Relaxed structures from a DFT study of Co(tmeda)Cl2 adsorbed on Al/Co-terminated CoAl(110)

They can include metastable forms and reference structures, such as a clean host or a free molecule. Learned potentials proposed many of the starting structures, and made any amorphous part.

A slab (Al56C6Cl2Co57H16N2, net moment 0.4 μB), relaxed in rev-vdW-DF2 with the first 56 atoms held:
139
Lattice="13.9062 0 0 -4.6354 11.472 0 0 0 25" pbc="T T F"
Al 0 0 6
Al 6.953 0 6
Co 4.635 0.819 6
Co 11.589 0.819 6
Al 2.318 1.639 6
Al 9.271 1.639 6
Co 0 2.458 6
Co 6.953 2.458 6
Al 4.635 3.278 6
Al 11.589 3.278 6
Co 2.318 4.097 6
Co 9.271 4.097 6
Al 0 4.917 6
Al 6.953 4.917 6
Co -2.318 5.736 6
Co 4.635 5.736 6
Al 2.318 6.555 6
Al 9.271 6.555 6
Co 0 7.375 6
Co 6.953 7.375 6
Al -2.318 8.194 6
Al 4.635 8.194 6
Co 2.318 9.014 6
Co 9.271 9.014 6
Al 0 9.833 6
Al 6.953 9.833 6
Co -2.318 10.653 6
Co 4.635 10.653 6
Al 3.477 0 8.007
Al 10.43 0 8.007
Co 1.159 0.819 8.007
Co 8.112 0.819 8.007
Al 5.794 1.639 8.007
Al 12.747 1.639 8.007
Co 3.477 2.458 8.007
Co 10.43 2.458 8.007
Al 1.159 3.278 8.007
Al 8.112 3.278 8.007
Co -1.159 4.097 8.007
Co 5.794 4.097 8.007
Al 3.477 4.917 8.007
Al 10.43 4.917 8.007
Co 1.159 5.736 8.007
Co 8.112 5.736 8.007
Al -1.159 6.555 8.007
Al 5.794 6.555 8.007
Co 3.477 7.375 8.007
Co 10.43 7.375 8.007
Al 1.159 8.194 8.007
Al 8.112 8.194 8.007
Co -1.159 9.014 8.007
Co 5.794 9.014 8.007
Al -3.477 9.833 8.007
Al 3.477 9.833 8.007
Co 1.159 10.653 8.007
Co 8.112 10.653 8.007
Al 0.001 -0.001 10.008
Co 4.635 0.815 9.99
Co 11.569 0.831 10.011
Al 2.32 1.639 10.01
Co 6.963 2.44 10.002
Co 0.005 2.466 9.978
Al 4.634 3.276 10.013
Al 11.589 3.282 10.029
Co 2.318 4.095 9.992
Co 9.279 4.086 10
Al 0.007 4.923 10.011
Al 6.951 4.917 10.01
Co -2.313 5.739 9.987
Co 4.632 5.733 9.992
Al 2.315 6.551 10.012
Al 9.271 6.56 10.011
Co 0 7.376 9.992
Co 6.954 7.376 9.991
Al -2.317 8.197 10.015
Al 4.636 8.19 10.006
Co 2.308 9.01 9.979
Co 9.274 9.014 9.992
Al -0.008 9.83 10.009
Al 6.956 9.835 10.017
Co -2.319 10.655 9.992
Co 4.639 10.668 10.019
Al 2.317 11.47 10.03
Al 9.271 1.636 10.075
Co 1.166 0.822 11.931
Co 3.466 2.457 11.939
Co -1.129 4.122 11.928
Co 5.787 4.1 11.934
Co 1.163 5.738 11.943
Co 8.113 5.741 11.93
Co 3.468 7.364 11.931
Co 10.433 7.387 11.941
Co -1.162 9.016 11.941
Co 5.792 9.01 11.931
Co 1.123 10.632 11.926
Co 8.127 10.651 11.938
Co 8.064 0.816 12.044
Al 12.779 1.639 12.027
Co 10.456 2.478 12.046
Al 3.46 9.798 12.032
Al 3.463 0.001 12.135
Al 5.756 1.651 12.096
Al 1.167 3.281 12.128
Al 8.087 3.307 12.088
Al 3.474 4.913 12.135
Al 10.431 4.961 12.073
Al 5.793 6.549 12.112
Al -1.153 6.569 12.133
Al 1.153 8.183 12.133
Al 8.116 8.195 12.117
Al -3.473 9.837 12.133
Al 5.838 11.45 12.201
Cl 8.19 0.415 14.304
Cl 10.325 2.666 14.317
H 5.63 8.969 14.258
H 13.318 0.29 14.672
H 12.973 2.042 14.721
H 3.983 9.267 14.889
Co 10.255 0.59 15.042
C 5.028 9.102 15.174
C 13.138 1.147 15.335
H 7.487 9.759 15.359
H 5.1 8.183 15.786
N 5.539 10.263 15.934
H 0.119 1.313 15.975
N 11.937 0.907 16.172
C 6.95 9.966 16.299
H 11.699 2.99 16.476
H 3.641 10.528 16.804
H 7.002 9.06 16.934
C 7.532 11.16 17.007
C 11.765 2.076 17.074
C 4.679 10.421 17.137
H 8.61 11.026 17.199
H 10.841 1.963 17.657
H 4.953 11.318 17.704
H 12.628 2.15 17.76
H 4.766 9.531 17.788
H 7.044 11.307 17.981

A slab (Al56C6Cl2Co57H16N2, net moment 2.6 μB), relaxed in rev-vdW-DF2 with the first 56 atoms held:
139
Lattice="13.9062 0 0 -4.6354 11.472 0 0 0 25" pbc="T T F"
Al 0 0 6
Al 6.953 0 6
Co 4.635 0.819 6
Co 11.589 0.819 6
Al 2.318 1.639 6
Al 9.271 1.639 6
Co 0 2.458 6
Co 6.953 2.458 6
Al 4.635 3.278 6
Al 11.589 3.278 6
Co 2.318 4.097 6
Co 9.271 4.097 6
Al 0 4.917 6
Al 6.953 4.917 6
Co -2.318 5.736 6
Co 4.635 5.736 6
Al 2.318 6.555 6
Al 9.271 6.555 6
Co 0 7.375 6
Co 6.953 7.375 6
Al -2.318 8.194 6
Al 4.635 8.194 6
Co 2.318 9.014 6
Co 9.271 9.014 6
Al 0 9.833 6
Al 6.953 9.833 6
Co -2.318 10.653 6
Co 4.635 10.653 6
Al 3.477 0 8.007
Al 10.43 0 8.007
Co 1.159 0.819 8.007
Co 8.112 0.819 8.007
Al 5.794 1.639 8.007
Al 12.747 1.639 8.007
Co 3.477 2.458 8.007
Co 10.43 2.458 8.007
Al 1.159 3.278 8.007
Al 8.112 3.278 8.007
Co -1.159 4.097 8.007
Co 5.794 4.097 8.007
Al 3.477 4.917 8.007
Al 10.43 4.917 8.007
Co 1.159 5.736 8.007
Co 8.112 5.736 8.007
Al -1.159 6.555 8.007
Al 5.794 6.555 8.007
Co 3.477 7.375 8.007
Co 10.43 7.375 8.007
Al 1.159 8.194 8.007
Al 8.112 8.194 8.007
Co -1.159 9.014 8.007
Co 5.794 9.014 8.007
Al -3.477 9.833 8.007
Al 3.477 9.833 8.007
Co 1.159 10.653 8.007
Co 8.112 10.653 8.007
Al 6.964 0.009 10.001
Co 4.635 0.823 9.996
Co 11.585 0.812 9.988
Al 2.318 1.64 10.033
Al 9.27 1.637 10.011
Co 0.005 2.444 10.021
Co 6.956 2.464 9.986
Al 4.644 3.287 10.007
Al 11.579 3.278 10.005
Co 2.328 4.096 9.982
Co 9.268 4.093 9.993
Al -0.002 4.917 9.997
Al 6.953 4.917 10.012
Co 4.638 5.742 9.992
Co 11.579 5.738 9.985
Al 9.259 6.546 10.002
Al 2.326 6.558 10.003
Co -0.004 7.387 10.037
Co 6.948 7.372 9.986
Al -2.316 8.196 10.042
Al 4.637 8.199 10.011
Co 2.319 9.022 9.989
Co 9.269 9.012 9.995
Al -0.002 9.834 10.043
Al 6.944 9.827 10.006
Co -2.319 10.655 10.038
Co 4.636 10.653 9.993
Al 9.268 11.47 10.032
Co 8.118 0.825 11.939
Co 3.505 2.498 11.929
Co 10.416 2.453 11.935
Co -1.166 4.097 11.916
Co 5.802 4.112 11.939
Co 1.173 5.73 11.909
Co 8.104 5.724 11.938
Co 10.385 7.326 11.919
Co 3.487 7.384 11.932
Co 5.788 9.013 11.94
Co 8.066 10.633 11.926
Co 1.216 10.688 11.92
Co 1.163 0.804 12.043
Al 3.531 0.029 12.095
Al 12.691 1.649 12.081
Al 5.825 1.668 12.096
Al 1.163 3.323 12.067
Al 8.109 3.277 12.143
Al 3.492 4.939 12.13
Al 10.417 4.891 12.138
Al -1.178 6.517 12.08
Al 5.796 6.56 12.142
Al 1.209 8.203 12.089
Al 8.077 8.173 12.097
Co -1.19 9.065 12.05
Al -3.521 9.784 12.095
Al 3.497 9.839 12.141
Al 5.777 11.47 12.141
Cl -0.414 8.059 14.016
Co -2.628 11.107 13.983
Cl 0.564 1.526 14.171
H 4.116 2.061 14.565
H 9.54 8.236 14.573
H 0.594 11.4 14.638
H 8.428 10.323 15.046
H -2.677 7.977 15.079
C 10.27 8.416 15.374
N 3.359 0.338 15.543
C 3.596 1.799 15.5
H 2.642 2.338 15.53
N -3.485 9.872 15.595
H -0.057 10.059 15.596
C 0.048 11.148 15.56
C 9.076 10.396 15.932
H 9.128 11.447 16.234
H 9.906 7.925 16.297
H 5.271 0.023 16.432
H 4.225 2.109 16.355
H -1.728 9.355 16.614
C -2.556 10.068 16.737
C 2.609 0.013 16.78
H 8.636 9.8 16.754
H 1.78 0.732 16.863
H 3.256 0.149 17.67
H -3.063 9.819 17.69

A slab (Al56C6Cl2Co57H16N2), relaxed in rev-vdW-DF2 with the first 56 atoms held:
139
Lattice="13.9062 0 0 -4.6354 11.472 0 0 0 25" pbc="T T F"
Al 0 0 6
Al 6.953 0 6
Co 4.635 0.819 6
Co 11.589 0.819 6
Al 2.318 1.639 6
Al 9.271 1.639 6
Co 0 2.458 6
Co 6.953 2.458 6
Al 4.635 3.278 6
Al 11.589 3.278 6
Co 2.318 4.097 6
Co 9.271 4.097 6
Al 0 4.917 6
Al 6.953 4.917 6
Co -2.318 5.736 6
Co 4.635 5.736 6
Al 2.318 6.555 6
Al 9.271 6.555 6
Co 0 7.375 6
Co 6.953 7.375 6
Al -2.318 8.194 6
Al 4.635 8.194 6
Co 2.318 9.014 6
Co 9.271 9.014 6
Al 0 9.833 6
Al 6.953 9.833 6
Co -2.318 10.653 6
Co 4.635 10.653 6
Al 3.477 0 8.007
Al 10.43 0 8.007
Co 1.159 0.819 8.007
Co 8.112 0.819 8.007
Al 5.794 1.639 8.007
Al 12.747 1.639 8.007
Co 3.477 2.458 8.007
Co 10.43 2.458 8.007
Al 1.159 3.278 8.007
Al 8.112 3.278 8.007
Co -1.159 4.097 8.007
Co 5.794 4.097 8.007
Al 3.477 4.917 8.007
Al 10.43 4.917 8.007
Co 1.159 5.736 8.007
Co 8.112 5.736 8.007
Al -1.159 6.555 8.007
Al 5.794 6.555 8.007
Co 3.477 7.375 8.007
Co 10.43 7.375 8.007
Al 1.159 8.194 8.007
Al 8.112 8.194 8.007
Co -1.159 9.014 8.007
Co 5.794 9.014 8.007
Al -3.477 9.833 8.007
Al 3.477 9.833 8.007
Co 1.159 10.653 8.007
Co 8.112 10.653 8.007
Al 0.002 0.002 10.011
Co 4.628 0.811 9.98
Co 11.586 0.827 9.989
Al 2.31 1.632 10.007
Al 9.267 1.644 10.045
Co 0.004 2.461 9.983
Co 6.963 2.464 10.036
Al 4.636 3.275 10.027
Al 11.596 3.284 10.009
Co 2.318 4.09 9.989
Co 9.271 4.097 10.011
Al 0.003 4.917 10.01
Al 6.956 4.912 10.045
Co -2.312 5.74 9.985
Co 4.645 5.716 10.001
Al 2.314 6.554 10.013
Al 9.279 6.562 10.009
Co -0.001 7.37 9.993
Co 6.958 7.372 9.989
Al -2.317 8.196 10.013
Al 4.634 8.193 10.01
Co 2.313 9.014 9.991
Co 9.273 9.02 9.988
Al -0.009 9.823 10.01
Al 6.954 9.835 10.011
Co -2.319 10.652 9.992
Co 4.621 10.668 10
Al 2.317 11.47 10.028
Co 1.161 0.816 11.939
Co 3.439 2.434 11.921
Co 10.474 2.472 11.946
Co -1.143 4.105 11.935
Co 1.145 5.729 11.939
Co 8.14 5.776 11.941
Co 3.47 7.371 11.934
Co 10.437 7.391 11.938
Co -1.166 9.002 11.943
Co 5.796 9.013 11.933
Co 1.127 10.619 11.924
Co 8.118 10.663 11.937
Co 8.099 0.797 12.038
Al 5.751 1.603 12.021
Co 5.763 4.09 12.038
Al 12.781 1.64 12.088
Al 1.15 3.276 12.136
Al 3.441 4.928 12.089
Al 10.464 4.944 12.086
Al -1.162 6.556 12.143
Al 5.78 6.574 12.067
Al 1.15 8.175 12.136
Al 8.119 8.228 12.102
Al -3.475 9.837 12.141
Al 3.479 9.8 12.095
Al -1.178 11.45 12.135
Al 5.808 11.452 12.066
Al 8.162 3.32 12.175
H 10.829 2.526 14.136
Cl 7.628 1.04 14.273
Cl 5.769 3.542 14.263
H 6.939 6.034 14.536
H 8.721 6.059 14.492
H 10.207 0.979 14.816
Co 7.826 3.127 14.948
C 10.594 1.972 15.066
H 10.474 4.518 15.212
C 7.843 6.061 15.156
H 11.527 1.873 15.652
N 9.581 2.727 15.833
H 7.844 6.989 15.759
N 7.859 4.867 16.033
C 10.161 4.056 16.162
H 5.774 5.056 16.36
H 8.956 0.941 16.757
H 11.06 3.94 16.797
C 9.11 4.885 16.853
C 6.691 4.956 16.949
H 9.453 5.921 17.005
C 9.275 1.945 17.06
H 8.46 2.407 17.629
H 6.626 4.045 17.558
H 6.799 5.836 17.609
H 10.175 1.87 17.698
H 8.882 4.469 17.844

A slab (Al56C6Cl2Co57H16N2, net moment 3.4 μB), relaxed in rev-vdW-DF2 with the first 56 atoms held:
139
Lattice="13.9062 0 0 -4.6354 11.472 0 0 0 25" pbc="T T F"
Al 0 0 6
Al 6.953 0 6
Co 4.635 0.819 6
Co 11.589 0.819 6
Al 2.318 1.639 6
Al 9.271 1.639 6
Co 0 2.458 6
Co 6.953 2.458 6
Al 4.635 3.278 6
Al 11.589 3.278 6
Co 2.318 4.097 6
Co 9.271 4.097 6
Al 0 4.917 6
Al 6.953 4.917 6
Co -2.318 5.736 6
Co 4.635 5.736 6
Al 2.318 6.555 6
Al 9.271 6.555 6
Co 0 7.375 6
Co 6.953 7.375 6
Al -2.318 8.194 6
Al 4.635 8.194 6
Co 2.318 9.014 6
Co 9.271 9.014 6
Al 0 9.833 6
Al 6.953 9.833 6
Co -2.318 10.653 6
Co 4.635 10.653 6
Al 3.477 0 8.007
Al 10.43 0 8.007
Co 1.159 0.819 8.007
Co 8.112 0.819 8.007
Al 5.794 1.639 8.007
Al 12.747 1.639 8.007
Co 3.477 2.458 8.007
Co 10.43 2.458 8.007
Al 1.159 3.278 8.007
Al 8.112 3.278 8.007
Co -1.159 4.097 8.007
Co 5.794 4.097 8.007
Al 3.477 4.917 8.007
Al 10.43 4.917 8.007
Co 1.159 5.736 8.007
Co 8.112 5.736 8.007
Al -1.159 6.555 8.007
Al 5.794 6.555 8.007
Co 3.477 7.375 8.007
Co 10.43 7.375 8.007
Al 1.159 8.194 8.007
Al 8.112 8.194 8.007
Co -1.159 9.014 8.007
Co 5.794 9.014 8.007
Al -3.477 9.833 8.007
Al 3.477 9.833 8.007
Co 1.159 10.653 8.007
Co 8.112 10.653 8.007
Al -0.002 0.004 10.014
Co 4.649 0.802 10.012
Co 11.584 0.826 9.991
Al 2.312 1.639 10.008
Al 9.267 1.64 10.039
Co 6.957 2.443 10.015
Co -0.003 2.458 9.992
Al 4.628 3.278 10.015
Al 11.594 3.282 10.01
Co 2.311 4.095 9.992
Co 9.28 4.103 9.978
Al -0.005 4.914 10.013
Al 6.956 4.926 10.005
Co -2.319 5.738 9.991
Co 4.638 5.731 9.99
Al 2.315 6.548 10.002
Al 9.274 6.563 10.011
Co -0.009 7.373 9.983
Co 6.959 7.38 9.989
Al -2.328 8.191 10.006
Al 4.642 8.19 10.004
Co 2.31 9.026 10.024
Co 9.269 9.02 9.992
Al 0.002 9.833 10.032
Al 6.958 9.837 10.007
Co -2.319 10.651 9.986
Co 4.628 10.671 10.005
Al 6.956 0.001 10.076
Co 1.153 0.827 11.938
Co 3.437 2.472 11.937
Co 10.458 2.486 11.931
Co -1.163 4.099 11.941
Co 5.787 4.134 11.93
Co 1.147 5.729 11.935
Co 8.118 5.761 11.93
Co 3.475 7.359 11.913
Co 10.424 7.384 11.942
Co -1.2 8.999 11.918
Co 5.805 9.027 11.923
Co 8.109 10.659 11.94
Al 8.13 3.333 12.03
Al 3.447 0.017 12.072
Co 8.109 0.872 12.098
Al 12.756 1.642 12.135
Al 5.733 1.688 12.092
Al 1.142 3.282 12.143
Al 3.459 4.92 12.111
Al 10.432 4.939 12.135
Al -1.171 6.547 12.135
Al 5.797 6.582 12.112
Al 1.14 8.141 12.061
Al 8.114 8.206 12.139
Al -3.496 9.842 12.12
Al 3.523 9.801 12.07
Co 1.12 10.682 12.07
Al 5.822 11.468 12.093
H 5.619 3.954 14.133
Cl 1.706 9.766 14.089
Co 6.058 0.644 14.327
Cl 8.417 0.771 14.353
H 2.804 0.319 14.729
H 7.326 3.749 14.666
H -1.134 10.145 14.682
C 6.281 3.753 14.999
H 3.911 2.599 15.09
C -1.382 10.993 15.338
N 5.939 2.45 15.591
H 6.144 4.571 15.734
N 4.473 0.017 16.001
C 4.516 2.492 16.007
H -2.13 10.658 16.085
H 7.869 2.423 16.433
H 0.459 9.502 16.361
H 4.332 3.382 16.644
C 4.144 1.242 16.774
C 6.835 2.263 16.759
C 0.324 10.437 16.916
H 3.069 1.263 17.027
H 6.764 1.247 17.16
H 1.29 10.726 17.351
H 6.587 2.991 17.555
H 4.689 1.213 17.728
H -0.404 10.262 17.732

A slab (Al56C6Cl2Co57H16N2, net moment 1.8 μB), relaxed in rev-vdW-DF2 with the first 56 atoms held:
139
Lattice="13.9062 0 0 -4.6354 11.472 0 0 0 25" pbc="T T F"
Al 0 0 6
Al 6.953 0 6
Co 4.635 0.819 6
Co 11.589 0.819 6
Al 2.318 1.639 6
Al 9.271 1.639 6
Co 0 2.458 6
Co 6.953 2.458 6
Al 4.635 3.278 6
Al 11.589 3.278 6
Co 2.318 4.097 6
Co 9.271 4.097 6
Al 0 4.917 6
Al 6.953 4.917 6
Co -2.318 5.736 6
Co 4.635 5.736 6
Al 2.318 6.555 6
Al 9.271 6.555 6
Co 0 7.375 6
Co 6.953 7.375 6
Al -2.318 8.194 6
Al 4.635 8.194 6
Co 2.318 9.014 6
Co 9.271 9.014 6
Al 0 9.833 6
Al 6.953 9.833 6
Co -2.318 10.653 6
Co 4.635 10.653 6
Al 3.477 0 8.007
Al 10.43 0 8.007
Co 1.159 0.819 8.007
Co 8.112 0.819 8.007
Al 5.794 1.639 8.007
Al 12.747 1.639 8.007
Co 3.477 2.458 8.007
Co 10.43 2.458 8.007
Al 1.159 3.278 8.007
Al 8.112 3.278 8.007
Co -1.159 4.097 8.007
Co 5.794 4.097 8.007
Al 3.477 4.917 8.007
Al 10.43 4.917 8.007
Co 1.159 5.736 8.007
Co 8.112 5.736 8.007
Al -1.159 6.555 8.007
Al 5.794 6.555 8.007
Co 3.477 7.375 8.007
Co 10.43 7.375 8.007
Al 1.159 8.194 8.007
Al 8.112 8.194 8.007
Co -1.159 9.014 8.007
Co 5.794 9.014 8.007
Al -3.477 9.833 8.007
Al 3.477 9.833 8.007
Co 1.159 10.653 8.007
Co 8.112 10.653 8.007
Co 4.648 0.819 9.991
Co 11.585 0.815 9.995
Al 9.267 1.639 10.011
Al 2.317 1.654 10.004
Co -0.003 2.457 9.99
Co 6.954 2.455 9.995
Al 4.638 3.281 10.005
Al 11.585 3.276 10.011
Co 2.319 4.1 9.99
Co 9.265 4.102 9.991
Al -0.001 4.913 10.001
Al 6.948 4.91 10.01
Co 4.637 5.734 9.981
Co 11.576 5.758 10.021
Al 2.325 6.545 10.004
Al 9.276 6.561 10.047
Co 0.001 7.388 9.999
Co 6.956 7.375 9.992
Al 4.633 8.196 9.996
Co 2.309 9.013 10.002
Co 9.284 8.996 10.007
Al 0.007 9.839 10.008
Al 6.953 9.837 10.025
Co -2.316 10.646 9.998
Co 4.633 10.655 9.993
Al 2.315 11.469 10.036
Al 9.262 11.469 10.02
Al -2.316 8.2 10.071
Co 8.121 0.83 11.944
Co 1.14 0.871 11.925
Co 3.483 2.51 11.932
Co 10.413 2.454 11.94
Co -1.161 4.107 11.926
Co 5.775 4.089 11.94
Co 1.148 5.719 11.921
Co 8.082 5.713 11.936
Co 3.495 7.387 11.918
Co 5.748 9.01 11.933
Al 3.43 0.115 12.041
Co -1.11 9.126 11.981
Co 1.085 10.672 11.995
Co 8.102 10.661 11.972
Al 10.43 -0.001 12.122
Al 5.791 1.647 12.136
Al 12.723 1.656 12.104
Al 1.158 3.295 12.131
Al 8.095 3.274 12.132
Al 3.468 4.943 12.137
Al 10.427 4.878 12.085
Al 5.768 6.538 12.076
Al -1.127 6.552 12.074
Co 10.408 7.406 12.113
Al 1.227 8.102 12.089
Al 8.047 8.211 12.069
Al 3.457 9.845 12.1
Al -3.477 9.898 12.091
Cl 0.297 9.452 13.848
Co 9.384 8.729 13.984
Cl 10.818 6.967 14.333
H 1.255 0.41 14.397
H 7.223 6.332 14.544
H 6.065 8.405 14.469
H 13.443 0.416 14.864
H -1.955 10.043 15.069
C 0.549 0.171 15.21
H 6.722 9.872 15.199
C 6.596 8.794 15.352
C 7.668 6.655 15.498
N 7.905 8.115 15.469
N -4.007 10.204 15.539
H 8.619 6.126 15.63
C -2.611 9.908 15.936
H 0.805 0.785 16.095
H 6.976 6.394 16.321
H 5.978 8.606 16.253
H -2.518 8.869 16.275
H 8.108 10.595 16.568
C 8.573 8.501 16.734
C 8.99 9.951 16.687
H -2.293 10.591 16.747
H 9.449 7.846 16.86
H 7.896 8.328 17.595
H 9.479 10.246 17.634
